Relaxed structures from a DFT study of the L12 Al3Sc(111) / 3.5 O atoms per nm² / L12 Al3Sc(111) junction

They can include metastable forms and reference structures, such as a clean host or a free molecule. Learned potentials proposed many of the starting structures, and made any amorphous part.

The stack (Al90O3Sc30), relaxed in r2SCAN under constraints:
123
Lattice="10.0101 0 0 -5.005 8.669 0 0 0 35" pbc="T T F"
Al 1.668 0 6.5
Sc 6.673 0 6.5
Al -0.834 1.445 6.5
Al 4.171 1.445 6.5
Sc 1.668 2.89 6.5
Al 6.673 2.89 6.5
Al -0.834 4.335 6.5
Al 4.171 4.335 6.5
Sc -3.337 5.779 6.5
Al 1.668 5.779 6.5
Al -0.834 7.224 6.5
Al 4.171 7.224 6.5
Sc 3.337 0 8.859
Al 8.342 0 8.859
Al 0.834 1.445 8.859
Al 5.839 1.445 8.859
Sc -1.668 2.89 8.859
Al 3.337 2.89 8.859
Al 0.834 4.335 8.859
Al 5.839 4.335 8.859
Al -1.668 5.779 8.859
Sc 3.337 5.779 8.859
Al -4.171 7.224 8.859
Al 0.834 7.224 8.859
Al 4.989 0.002 11.229
Al 7.511 1.444 11.22
Al 2.5 1.451 11.225
Al -0.002 2.884 11.22
Al -2.488 4.308 11.214
Al 2.514 4.354 11.228
Al 5.014 5.772 11.214
Al -2.494 7.215 11.218
Al 2.501 7.231 11.227
Sc 5.003 2.889 11.253
Sc 0.004 5.78 11.26
Sc -4.997 8.656 11.287
Sc -3.278 5.685 13.54
Al 1.715 0 13.625
Sc 6.61 0.024 13.587
Al 4.14 1.441 13.615
Al 9.144 1.473 13.58
Al 6.675 2.877 13.592
Sc 1.68 2.958 13.57
Al -0.831 4.316 13.6
Al 4.186 4.352 13.623
Al 1.693 5.807 13.631
Al -0.848 7.215 13.62
Al 4.161 7.186 13.607
O 4.326 7.408 15.454
O -3.537 8.646 15.506
Al 0.751 1.588 15.877
Al 5.847 1.444 15.997
Al 3.361 2.854 15.972
Sc 8.281 2.901 15.973
Al 0.806 4.33 15.988
Al 5.832 4.296 15.979
Al -1.636 5.748 15.985
Al 0.886 7.187 16.013
Al 8.213 0.057 16.052
Sc 3.295 5.673 16.086
Al -4.042 7.008 16.148
Sc -1.513 8.618 16.051
O 1.008 1.491 17.669
Al 7.543 1.425 18.43
Al -0.027 2.848 18.449
Sc 5.01 2.833 18.4
Al 7.514 4.302 18.415
Sc 0.036 5.709 18.411
Al 0.075 8.604 18.439
Al 2.614 1.33 18.547
Al 2.512 4.255 18.468
Al 5.017 5.717 18.459
Al -2.457 7.168 18.459
Al 2.52 7.161 18.454
Sc 4.999 8.572 18.611
Al -0.796 1.414 20.837
Al 4.231 1.398 20.848
Al 6.702 2.837 20.814
Al -0.801 4.294 20.828
Al 4.211 4.266 20.836
Al 1.695 5.724 20.833
Sc 6.702 5.722 20.828
Al -0.789 7.164 20.824
Sc 1.722 8.616 20.818
Sc 1.712 2.855 20.884
Al 4.196 7.139 20.883
Al -3.285 8.618 20.856
Al 0.873 1.383 23.225
Al 5.881 1.386 23.206
Sc -1.629 2.831 23.188
Al 3.382 2.829 23.219
Al 0.867 4.283 23.218
Al 5.876 4.267 23.205
Al -1.63 5.72 23.205
Sc 3.373 5.713 23.201
Al -4.131 7.156 23.224
Al 0.871 7.16 23.203
Sc -1.626 8.608 23.196
Al 3.368 8.607 23.221
Al 2.542 1.383 25.583
Al 7.547 1.383 25.583
Al 0.039 2.827 25.583
Sc 5.044 2.827 25.583
Al -2.463 4.272 25.583
Al 2.542 4.272 25.583
Sc 0.039 5.717 25.583
Al 5.044 5.717 25.583
Al -2.463 7.162 25.583
Al 2.542 7.162 25.583
Sc -4.966 8.607 25.583
Al 0.039 8.607 25.583
Al -0.795 1.383 27.942
Al 4.21 1.383 27.942
Sc 1.707 2.827 27.942
Al 6.712 2.827 27.942
Al -0.795 4.272 27.942
Al 4.21 4.272 27.942
Sc -3.298 5.717 27.942
Al 1.707 5.717 27.942
Al -0.795 7.162 27.942
Al 4.21 7.162 27.942
Al -3.298 8.607 27.942
Sc 1.707 8.607 27.942

The stack (Al90O3Sc30), relaxed in r2SCAN under constraints:
123
Lattice="10.0101 0 0 -5.005 8.669 0 0 0 35" pbc="T T F"
Al 1.668 0 6.5
Sc 6.673 0 6.5
Al -0.834 1.445 6.5
Al 4.171 1.445 6.5
Sc 1.668 2.89 6.5
Al 6.673 2.89 6.5
Al -0.834 4.335 6.5
Al 4.171 4.335 6.5
Sc -3.337 5.779 6.5
Al 1.668 5.779 6.5
Al -0.834 7.224 6.5
Al 4.171 7.224 6.5
Sc 3.337 0 8.859
Al 8.342 0 8.859
Al 0.834 1.445 8.859
Al 5.839 1.445 8.859
Sc -1.668 2.89 8.859
Al 3.337 2.89 8.859
Al 0.834 4.335 8.859
Al 5.839 4.335 8.859
Al -1.668 5.779 8.859
Sc 3.337 5.779 8.859
Al -4.171 7.224 8.859
Al 0.834 7.224 8.859
Al 4.988 0.003 11.224
Al 2.472 1.463 11.187
Al 7.517 1.451 11.232
Al -0.009 2.896 11.244
Sc 5.027 2.914 11.227
Al -2.487 4.352 11.235
Sc 0.019 5.775 11.245
Al -2.506 7.219 11.227
Al 2.513 7.219 11.224
Sc 10.008 0.001 11.258
Al 2.513 4.337 11.251
Al 5.002 5.786 11.252
Al 4.053 1.511 13.405
Al -0.806 1.427 13.626
Al 6.801 2.962 13.573
Al -0.827 4.342 13.62
Al 1.697 5.794 13.617
Al -0.843 7.101 13.598
Al 4.186 7.215 13.621
Al -3.313 8.667 13.592
Sc 1.691 8.658 13.578
Sc 1.656 2.905 13.654
Al 4.178 4.323 13.66
Sc 6.667 5.776 13.653
O 5.056 0.849 14.685
Al 0.869 1.414 16.04
Al 6.077 1.435 16.045
Sc -1.563 2.878 16.035
Sc 3.317 5.857 16.046
Al -4.154 7.223 16.034
Sc -1.65 8.648 15.955
Al 3.415 8.668 16.019
Al 3.161 2.979 16.114
Al 5.867 4.325 16.071
Al 0.825 4.351 16.065
Al -1.645 5.775 16.059
Al 0.841 7.1 16.067
O 4.929 2.74 16.481
O 5.279 0.003 16.872
Al 7.511 4.303 18.437
Al 5.009 5.756 18.435
Al -2.487 7.194 18.449
Sc 5.012 8.639 18.448
Al 2.502 1.411 18.465
Al 7.569 1.466 18.5
Al 0.029 2.852 18.472
Al 2.513 4.33 18.472
Sc 0.002 5.684 18.519
Al 2.517 7.19 18.5
Sc 4.999 2.915 18.61
Al -0.078 8.624 18.641
Sc 6.675 5.748 20.835
Al -3.332 8.639 20.843
Sc 1.675 8.652 20.846
Al -0.818 1.415 20.858
Al 4.171 1.437 20.91
Sc 1.675 2.868 20.856
Al 6.699 2.872 20.892
Al -0.825 4.297 20.865
Al 4.163 4.335 20.895
Al 1.68 5.759 20.873
Al -0.833 7.171 20.88
Al 4.177 7.208 20.852
Al 0.84 1.416 23.232
Al 5.85 1.418 23.242
Sc -1.655 2.869 23.224
Al 3.336 2.869 23.247
Al 0.839 4.316 23.234
Al 5.847 4.315 23.238
Al -1.664 5.754 23.236
Sc 3.344 5.763 23.224
Al 0.839 7.2 23.232
Al 5.844 7.205 23.227
Sc -1.666 8.643 23.221
Al 3.349 8.648 23.228
Al 2.511 1.423 25.604
Al 7.516 1.423 25.604
Al 0.008 2.868 25.604
Sc 5.013 2.868 25.604
Al 2.511 4.313 25.604
Al 7.516 4.313 25.604
Sc 0.008 5.758 25.604
Al 5.013 5.758 25.604
Al -2.494 7.202 25.604
Al 2.511 7.202 25.604
Al 0.008 8.647 25.604
Sc 5.013 8.647 25.604
Al 4.179 1.423 27.964
Al 9.184 1.423 27.964
Sc 1.676 2.868 27.964
Al 6.681 2.868 27.964
Al -0.826 4.313 27.964
Al 4.179 4.313 27.964
Al 1.676 5.758 27.964
Sc 6.681 5.758 27.964
Al -0.826 7.202 27.964
Al 4.179 7.202 27.964
Al -3.329 8.647 27.964
Sc 1.676 8.647 27.964

The stack (Al90O3Sc30), relaxed in r2SCAN under constraints:
123
Lattice="10.0101 0 0 -5.005 8.669 0 0 0 35" pbc="T T F"
Al 1.668 0 6.5
Sc 6.673 0 6.5
Al -0.834 1.445 6.5
Al 4.171 1.445 6.5
Sc 1.668 2.89 6.5
Al 6.673 2.89 6.5
Al -0.834 4.335 6.5
Al 4.171 4.335 6.5
Sc -3.337 5.779 6.5
Al 1.668 5.779 6.5
Al -0.834 7.224 6.5
Al 4.171 7.224 6.5
Sc 3.337 0 8.859
Al 8.342 0 8.859
Al 0.834 1.445 8.859
Al 5.839 1.445 8.859
Sc -1.668 2.89 8.859
Al 3.337 2.89 8.859
Al 0.834 4.335 8.859
Al 5.839 4.335 8.859
Al -1.668 5.779 8.859
Sc 3.337 5.779 8.859
Al -4.171 7.224 8.859
Al 0.834 7.224 8.859
Al 2.507 1.438 11.236
Al 7.507 1.443 11.221
Al 0.002 2.888 11.225
Sc 5.002 2.889 11.239
Al 2.504 4.335 11.232
Al 7.505 4.335 11.223
Sc 0.002 5.783 11.243
Al 5.004 5.778 11.23
Al -2.495 7.231 11.235
Al 2.506 7.221 11.229
Sc -5.002 8.665 11.244
Al -0.004 8.668 11.23
Al 1.681 0.002 13.62
Sc 6.679 0.002 13.603
Al 4.16 1.437 13.61
Al 9.182 1.429 13.579
Sc 1.664 2.891 13.614
Al 6.651 2.885 13.574
Al -0.849 4.334 13.571
Al 4.171 4.33 13.602
Al 1.689 5.788 13.596
Sc 6.67 5.78 13.609
Al -0.83 7.226 13.614
Al 4.181 7.229 13.607
Sc 8.279 2.825 15.87
Al 5.814 4.299 15.944
Al 0.785 4.375 15.875
Al -1.636 5.744 15.943
Al 0.825 1.44 15.963
Al 5.82 1.434 15.97
Al 3.35 2.883 15.966
Sc 3.408 5.809 15.978
Al 0.872 7.228 15.964
Al -4.158 7.251 15.999
Sc -1.664 8.654 16.036
Al 3.35 8.659 15.97
O 1.012 4.163 17.677
Al 7.442 4.188 18.201
Sc -0.006 0.108 18.391
Al 5.043 0.051 18.417
Al 7.493 1.435 18.359
Al 2.51 1.478 18.44
Sc 4.96 2.84 18.379
Al -0.043 2.864 18.426
Al 4.996 5.791 18.426
Sc 0.101 5.926 18.413
Al 2.58 7.259 18.395
Al 2.615 4.385 18.524
Al -2.431 7.403 18.48
O -3.193 5.774 18.801
O -1.041 4.276 19.154
Al 1.701 0.011 20.833
Sc 6.738 0.01 20.803
Al 4.232 1.44 20.839
Al -0.77 1.467 20.84
Al 6.665 2.873 20.821
Al 4.251 4.341 20.827
Al 1.747 5.778 20.829
Al 4.241 7.255 20.791
Sc 1.786 2.862 20.926
Al -0.681 4.406 20.943
Sc -3.298 5.823 20.935
Al -0.776 7.272 20.852
Sc 3.395 0.028 23.215
Al 8.4 0.032 23.219
Al 0.884 1.46 23.243
Al 5.9 1.468 23.216
Sc -1.612 2.926 23.178
Al 3.417 2.905 23.245
Al 5.89 4.344 23.247
Sc 3.416 5.806 23.193
Al 0.905 7.25 23.22
Al -4.121 7.273 23.245
Al 0.924 4.36 23.259
Al -1.597 5.817 23.253
Sc 0.066 0.028 25.601
Al 5.071 0.028 25.601
Al 2.568 1.473 25.601
Al 7.573 1.473 25.601
Al 0.066 2.917 25.601
Sc 5.071 2.917 25.601
Al -2.437 4.362 25.601
Al 2.568 4.362 25.601
Sc 0.066 5.807 25.601
Al 5.071 5.807 25.601
Al -2.437 7.252 25.601
Al 2.568 7.252 25.601
Al 1.734 0.028 27.96
Sc 6.739 0.028 27.96
Al -0.768 1.473 27.96
Al 4.237 1.473 27.96
Sc 1.734 2.917 27.96
Al 6.739 2.917 27.96
Al -0.768 4.362 27.96
Al 4.237 4.362 27.96
Sc -3.271 5.807 27.96
Al 1.734 5.807 27.96
Al -0.768 7.252 27.96
Al 4.237 7.252 27.96

The stack (Al90O3Sc30), relaxed in r2SCAN under constraints:
123
Lattice="10.0101 0 0 -5.005 8.669 0 0 0 35" pbc="T T F"
Al 1.668 0 6.5
Sc 6.673 0 6.5
Al -0.834 1.445 6.5
Al 4.171 1.445 6.5
Sc 1.668 2.89 6.5
Al 6.673 2.89 6.5
Al -0.834 4.335 6.5
Al 4.171 4.335 6.5
Sc -3.337 5.779 6.5
Al 1.668 5.779 6.5
Al -0.834 7.224 6.5
Al 4.171 7.224 6.5
Sc 3.337 0 8.859
Al 8.342 0 8.859
Al 0.834 1.445 8.859
Al 5.839 1.445 8.859
Sc -1.668 2.89 8.859
Al 3.337 2.89 8.859
Al 0.834 4.335 8.859
Al 5.839 4.335 8.859
Al -1.668 5.779 8.859
Sc 3.337 5.779 8.859
Al -4.171 7.224 8.859
Al 0.834 7.224 8.859
Al 5.012 0.008 11.229
Al 2.506 1.441 11.239
Al 7.517 1.455 11.224
Al 0.001 2.891 11.234
Al 2.496 4.337 11.228
Al 7.506 4.322 11.217
Sc -0.012 5.783 11.243
Al 4.978 5.779 11.223
Al -2.511 7.225 11.222
Al 2.505 7.224 11.216
Sc 0 0.001 11.255
Sc 5 2.891 11.261
Sc 6.607 5.748 13.544
Al 1.717 5.802 13.516
Sc 6.742 0.044 13.591
Al -0.81 1.445 13.608
Al 4.191 1.439 13.629
Sc 1.691 2.877 13.627
Al 6.683 2.891 13.6
Al -0.844 4.308 13.595
Al 4.155 4.345 13.642
Al 4.173 7.219 13.637
Al -0.849 7.255 13.587
Al -3.318 8.648 13.614
O -0.768 7.048 15.433
Al -1.788 5.623 15.861
Al 0.836 1.42 16.01
Al 5.844 1.497 16.001
Sc 8.336 2.785 15.979
Al 0.775 4.139 15.965
Al 5.82 4.326 15.981
Al 5.831 7.228 15.966
Al 0.903 7.468 16.047
Al 3.385 8.652 16.042
Sc 3.315 0.153 16.056
Al 3.342 2.952 16.071
Sc 3.302 5.787 16.08
O 1.1 5.779 16.557
O -1.676 5.885 17.648
Sc 0.153 0.032 18.429
Al 0.092 2.912 18.419
Sc 5.145 2.935 18.435
Al 5.131 5.819 18.44
Al 5.129 0.06 18.453
Al 2.611 1.506 18.476
Al 7.621 1.476 18.46
Al -2.352 4.338 18.46
Sc 0.259 5.821 18.529
Al 2.71 4.337 18.571
Al -2.361 7.338 18.558
Al 2.704 7.311 18.552
Al -0.714 1.499 20.831
Al 4.288 1.486 20.839
Al 6.78 2.933 20.844
Al -0.74 4.377 20.825
Al -0.725 7.274 20.846
Al 1.769 0.057 20.862
Sc 6.796 0.054 20.861
Sc 1.777 2.942 20.853
Al 4.298 4.366 20.854
Sc -3.248 5.824 20.892
Al 1.813 5.832 20.898
Al 4.298 7.284 20.851
Sc 3.455 0.051 23.206
Al 8.469 0.056 23.223
Al 0.953 1.5 23.224
Al 5.958 1.497 23.221
Sc -1.55 2.944 23.199
Al 3.462 2.94 23.221
Al 0.96 4.385 23.234
Al 5.96 4.382 23.237
Al -1.541 5.831 23.229
Sc 3.468 5.832 23.219
Al -4.049 7.279 23.237
Al 0.962 7.28 23.239
Sc 0.122 0.053 25.596
Al 5.127 0.053 25.596
Al 2.624 1.498 25.596
Al 7.629 1.498 25.596
Al 0.122 2.943 25.596
Sc 5.127 2.943 25.596
Al -2.381 4.387 25.596
Al 2.624 4.387 25.596
Sc 0.122 5.832 25.596
Al 5.127 5.832 25.596
Al -2.381 7.277 25.596
Al 2.624 7.277 25.596
Al 1.79 0.053 27.955
Sc 6.795 0.053 27.955
Al -0.713 1.498 27.955
Al 4.292 1.498 27.955
Sc 1.79 2.943 27.955
Al 6.795 2.943 27.955
Al -0.713 4.387 27.955
Al 4.292 4.387 27.955
Sc -3.215 5.832 27.955
Al 1.79 5.832 27.955
Al -0.713 7.277 27.955
Al 4.292 7.277 27.955

The stack (Al90O3Sc30), relaxed in r2SCAN under constraints:
123
Lattice="10.0101 0 0 -5.005 8.669 0 0 0 35" pbc="T T F"
Al 1.668 0 6.5
Sc 6.673 0 6.5
Al -0.834 1.445 6.5
Al 4.171 1.445 6.5
Sc 1.668 2.89 6.5
Al 6.673 2.89 6.5
Al -0.834 4.335 6.5
Al 4.171 4.335 6.5
Sc -3.337 5.779 6.5
Al 1.668 5.779 6.5
Al -0.834 7.224 6.5
Al 4.171 7.224 6.5
Sc 3.337 0 8.859
Al 8.342 0 8.859
Al 0.834 1.445 8.859
Al 5.839 1.445 8.859
Sc -1.668 2.89 8.859
Al 3.337 2.89 8.859
Al 0.834 4.335 8.859
Al 5.839 4.335 8.859
Al -1.668 5.779 8.859
Sc 3.337 5.779 8.859
Al -4.171 7.224 8.859
Al 0.834 7.224 8.859
Sc 0.004 0.007 11.242
Al 5.004 -0.001 11.228
Al 2.505 1.447 11.228
Al 7.511 1.454 11.233
Al 0.003 2.893 11.227
Sc 5.003 2.888 11.246
Al -2.5 4.331 11.23
Al 2.505 4.337 11.231
Sc -0.001 5.777 11.245
Al 5.01 5.782 11.22
Al -2.496 7.232 11.233
Al 2.504 7.229 11.22
Al 1.683 0.006 13.608
Sc 6.673 0 13.593
Al 4.173 1.434 13.602
Al -0.835 1.46 13.607
Sc 1.67 2.888 13.612
Al 6.669 2.888 13.607
Al -0.844 4.329 13.601
Al 4.176 4.326 13.591
Sc -3.336 5.777 13.592
Al 1.658 5.778 13.591
Al -0.833 7.22 13.606
Al 4.177 7.233 13.572
Al 8.351 0.074 15.899
Sc 3.369 5.834 15.9
Al -4.108 7.268 15.899
Sc 3.356 0.011 16.011
Al 0.839 1.449 16.023
Al 5.85 1.425 15.953
Sc -1.666 2.91 16.011
Al 3.354 2.912 15.969
Al 5.839 4.336 16.007
Al 0.848 4.361 15.969
Al -1.69 5.778 15.953
Al 0.839 7.224 16.008
O 3.837 6.646 17.832
Al 2.364 4.091 18.268
Al 7.511 1.371 18.381
Sc 5.04 2.715 18.355
Al 7.467 4.251 18.427
Sc -0.166 5.72 18.353
Al -2.566 7.188 18.38
Al -0.05 8.591 18.426
Sc 4.953 8.574 18.384
Al 2.454 1.368 18.455
Al -0.039 2.807 18.455
Al 5.15 5.633 18.464
Al 2.306 7.275 18.468
O 3.974 4.372 19.08
O 1.8 5.626 19.08
Al 4.128 1.415 20.831
Al 9.154 1.38 20.812
Al 6.646 2.878 20.816
Al -0.835 4.281 20.832
Sc -3.289 5.772 20.85
Al -0.827 7.192 20.815
Al -3.378 8.616 20.812
Sc 6.645 0.037 20.851
Sc 1.591 2.752 20.911
Al 4.204 4.258 20.903
Al 1.589 5.769 20.904
Al 4.166 7.213 20.936
Al 0.793 1.369 23.226
Al 5.808 1.413 23.219
Al 3.307 2.826 23.23
Sc 8.316 2.839 23.188
Al 0.796 4.275 23.228
Al 5.831 4.295 23.225
Al -1.678 5.734 23.219
Sc 3.301 5.712 23.203
Al 0.807 7.196 23.225
Al 5.81 7.175 23.229
Sc -1.695 8.62 23.187
Al 3.312 8.617 23.229
Al 2.479 1.399 25.591
Al 7.484 1.399 25.591
Al -0.024 2.844 25.591
Sc 4.981 2.844 25.591
Al 2.479 4.288 25.591
Al 7.484 4.288 25.591
Sc -0.024 5.733 25.591
Al 4.981 5.733 25.591
Al -2.526 7.178 25.591
Al 2.479 7.178 25.591
Al -0.024 8.623 25.591
Sc 4.981 8.623 25.591
Al 4.147 1.399 27.951
Al 9.152 1.399 27.951
Sc 1.645 2.844 27.951
Al 6.65 2.844 27.951
Al -0.858 4.288 27.951
Al 4.147 4.288 27.951
Al 1.645 5.733 27.951
Sc 6.65 5.733 27.951
Al -0.858 7.178 27.951
Al 4.147 7.178 27.951
Al -3.36 8.623 27.951
Sc 1.645 8.623 27.951

One of the parted halves (Al45O3Sc15), relaxed in r2SCAN with the first 24 atoms held:
63
Lattice="10.0101 0 0 -5.005 8.669 0 0 0 35" pbc="T T F"
Al 1.668 0 6.5
Sc 6.673 0 6.5
Al -0.834 1.445 6.5
Al 4.171 1.445 6.5
Sc 1.668 2.89 6.5
Al 6.673 2.89 6.5
Al -0.834 4.335 6.5
Al 4.171 4.335 6.5
Sc -3.337 5.779 6.5
Al 1.668 5.779 6.5
Al -0.834 7.224 6.5
Al 4.171 7.224 6.5
Sc 3.337 0 8.859
Al 8.342 0 8.859
Al 0.834 1.445 8.859
Al 5.839 1.445 8.859
Sc -1.668 2.89 8.859
Al 3.337 2.89 8.859
Al 0.834 4.335 8.859
Al 5.839 4.335 8.859
Al -1.668 5.779 8.859
Sc 3.337 5.779 8.859
Al -4.171 7.224 8.859
Al 0.834 7.224 8.859
Sc 0.014 0.006 11.246
Al 5.003 0.002 11.24
Al 2.51 1.443 11.225
Al 7.512 1.446 11.221
Al 0 2.895 11.219
Sc 5.004 2.893 11.246
Al -2.505 4.341 11.228
Al 2.509 4.349 11.229
Sc 0.002 5.788 11.246
Al 5.002 5.779 11.225
Al -2.497 7.233 11.231
Al 2.506 7.224 11.226
Al 4.165 7.211 13.549
Sc 6.702 0.018 13.584
Al -0.81 1.434 13.61
Al 4.176 1.458 13.621
Sc 1.656 2.902 13.552
Al 6.661 2.892 13.608
Al -0.828 4.363 13.579
Sc 6.668 5.779 13.591
Al 1.645 0 13.676
Al 4.16 4.31 13.657
Al 1.653 5.782 13.656
Al -0.829 7.218 13.664
Al 0.832 1.513 15.946
Sc -1.63 2.933 15.887
Al 5.87 4.268 15.896
Al 0.807 7.251 15.891
Sc 3.321 0.017 16.041
Al 8.378 0.15 16.139
Al 5.848 1.513 16.131
Sc 3.358 5.806 16.083
Al -4.12 7.267 16.143
Al 3.366 2.889 16.162
Al 0.799 4.39 16.169
Al -1.585 5.766 16.19
O 4.273 7.437 16.917
O 2.433 4.24 16.974
O -2.548 7.087 16.999

One of the parted halves (Al54O3Sc18), relaxed in r2SCAN with the first 24 atoms held:
75
Lattice="10.0101 0 0 -5.005 8.669 0 0 0 35" pbc="T T F"
Sc -0.002 0.048 25.594
Al 5.003 0.048 25.594
Al 2.5 1.493 25.594
Al 7.505 1.493 25.594
Al -0.002 2.938 25.594
Sc 5.003 2.938 25.594
Al -2.505 4.382 25.594
Al 2.5 4.382 25.594
Sc -0.002 5.827 25.594
Al 5.003 5.827 25.594
Al -2.505 7.272 25.594
Al 2.5 7.272 25.594
Al 1.666 0.048 27.953
Sc 6.671 0.048 27.953
Al -0.837 1.493 27.953
Al 4.168 1.493 27.953
Sc 1.666 2.938 27.953
Al 6.671 2.938 27.953
Al -0.837 4.382 27.953
Al 4.168 4.382 27.953
Sc -3.339 5.827 27.953
Al 1.666 5.827 27.953
Al -0.837 7.272 27.953
Al 4.168 7.272 27.953
O 1.516 0.083 15.099
O 1.548 5.824 15.123
O 5.233 5.81 15.177
Al 5.893 1.468 15.94
Al 0.856 1.579 15.901
Al 0.851 4.332 15.918
Al 5.979 4.335 15.946
Al 0.837 7.305 15.934
Sc 3.365 5.834 16.016
Al -4.112 7.294 15.951
Sc 3.336 0.031 16.058
Al -1.617 5.794 16.141
Al 8.292 0.116 16.197
Al 3.345 2.902 16.194
Sc -1.62 2.954 16.205
Al 2.492 1.504 18.428
Al 2.487 4.364 18.433
Al -2.526 7.25 18.41
Al 2.464 7.281 18.434
Sc -0.012 0.042 18.5
Al 5.015 0.046 18.473
Al 7.491 1.479 18.478
Al 0.024 2.928 18.512
Sc 5.027 2.954 18.506
Al -2.512 4.411 18.478
Sc -0.006 5.809 18.537
Al 4.984 5.829 18.548
Al 4.167 1.494 20.843
Al 1.668 0.049 20.85
Sc 6.667 0.046 20.851
Al -0.833 1.483 20.857
Sc 1.67 2.934 20.851
Al 6.668 2.942 20.861
Al -0.834 4.382 20.866
Al 4.17 4.382 20.86
Sc -3.331 5.836 20.851
Al 1.672 5.825 20.854
Al -0.833 7.275 20.858
Al 4.166 7.274 20.86
Al 8.338 0.048 23.23
Sc 3.333 0.05 23.209
Al 0.827 1.487 23.221
Al 5.833 1.497 23.223
Sc -1.672 2.936 23.212
Al 3.334 2.938 23.229
Al 0.827 4.384 23.224
Al 5.833 4.383 23.224
Al -1.67 5.828 23.229
Sc 3.331 5.827 23.212
Al -4.177 7.275 23.222
Al 0.828 7.27 23.223

One of the parted halves (Al36OSc12), relaxed in r2SCAN with the first 24 atoms held:
49
Lattice="10.0101 0 0 -5.005 8.669 0 0 0 35" pbc="T T F"
Al 1.668 0 6.5
Sc 6.673 0 6.5
Al -0.834 1.445 6.5
Al 4.171 1.445 6.5
Sc 1.668 2.89 6.5
Al 6.673 2.89 6.5
Al -0.834 4.335 6.5
Al 4.171 4.335 6.5
Sc -3.337 5.779 6.5
Al 1.668 5.779 6.5
Al -0.834 7.224 6.5
Al 4.171 7.224 6.5
Sc 3.337 0 8.859
Al 8.342 0 8.859
Al 0.834 1.445 8.859
Al 5.839 1.445 8.859
Sc -1.668 2.89 8.859
Al 3.337 2.89 8.859
Al 0.834 4.335 8.859
Al 5.839 4.335 8.859
Al -1.668 5.779 8.859
Sc 3.337 5.779 8.859
Al -4.171 7.224 8.859
Al 0.834 7.224 8.859
Sc 0.031 0 11.211
Al -0.033 2.872 11.248
Sc 4.993 2.916 11.21
Al 2.508 4.363 11.232
Sc -0.013 5.753 11.215
Al 4.975 5.792 11.248
Al -2.479 7.242 11.231
Al 2.532 1.422 11.252
Al 7.518 1.459 11.277
Al 7.512 4.294 11.251
Al 2.509 7.197 11.308
Al -0.02 8.659 11.302
Sc 1.665 2.905 13.531
Sc -3.317 5.782 13.531
Al 4.149 1.489 13.648
Al -0.877 4.251 13.636
Al 1.741 0.005 13.721
Al -0.827 1.465 13.716
Al 6.69 2.903 13.716
Al 4.142 4.399 13.722
Al 4.223 7.223 13.651
Sc 1.655 8.639 13.667
Al 1.699 5.739 13.784
Al -0.88 7.23 13.783
O 0.749 7.075 14.588

One of the parted halves (Al54O2Sc18), relaxed in r2SCAN with the first 24 atoms held:
74
Lattice="10.0101 0 0 -5.005 8.669 0 0 0 35" pbc="T T F"
Sc -0.002 0.048 25.594
Al 5.003 0.048 25.594
Al 2.5 1.493 25.594
Al 7.505 1.493 25.594
Al -0.002 2.938 25.594
Sc 5.003 2.938 25.594
Al -2.505 4.382 25.594
Al 2.5 4.382 25.594
Sc -0.002 5.827 25.594
Al 5.003 5.827 25.594
Al -2.505 7.272 25.594
Al 2.5 7.272 25.594
Al 1.666 0.048 27.953
Sc 6.671 0.048 27.953
Al -0.837 1.493 27.953
Al 4.168 1.493 27.953
Sc 1.666 2.938 27.953
Al 6.671 2.938 27.953
Al -0.837 4.382 27.953
Al 4.168 4.382 27.953
Sc -3.339 5.827 27.953
Al 1.666 5.827 27.953
Al -0.837 7.272 27.953
Al 4.168 7.272 27.953
O -2.51 4.58 15.22
O 5.179 5.923 15.218
Al 0.861 1.539 15.922
Al 5.838 4.386 15.892
Al -1.578 5.973 15.909
Al 0.857 7.319 15.924
Al -4.092 7.426 15.906
Al 5.857 1.428 16.023
Al 3.274 2.925 16.022
Al 8.256 0.12 16.076
Al 0.939 4.344 16.077
Sc 3.344 0.063 16.169
Sc -1.653 3.01 16.166
Sc 3.391 5.877 16.165
Sc 5.032 2.986 18.41
Al -2.531 7.227 18.439
Sc -0.017 0.032 18.464
Al 5.031 0.045 18.452
Al 2.485 1.516 18.451
Al 7.485 1.472 18.48
Al 0.045 2.923 18.485
Al 2.494 4.354 18.48
Sc -0.009 5.806 18.464
Al 2.465 7.305 18.485
Al -2.492 4.391 18.555
Al 5.004 5.844 18.556
Al 1.668 0.05 20.839
Al -0.839 1.492 20.84
Al 4.178 1.507 20.829
Al 6.672 2.942 20.849
Al 4.174 4.383 20.849
Al 1.67 5.823 20.838
Al -0.835 7.273 20.84
Sc 6.66 0.048 20.869
Sc 1.67 2.929 20.868
Al -0.827 4.38 20.858
Sc -3.333 5.837 20.876
Al 4.164 7.279 20.858
Al 8.34 0.047 23.227
Sc 3.337 0.051 23.209
Al 0.83 1.485 23.223
Al 5.834 1.499 23.223
Sc -1.67 2.935 23.214
Al 3.34 2.938 23.225
Al 0.831 4.383 23.226
Al 5.836 4.38 23.226
Al -1.664 5.827 23.225
Sc 3.334 5.827 23.214
Al -4.178 7.279 23.224
Al 0.827 7.268 23.223
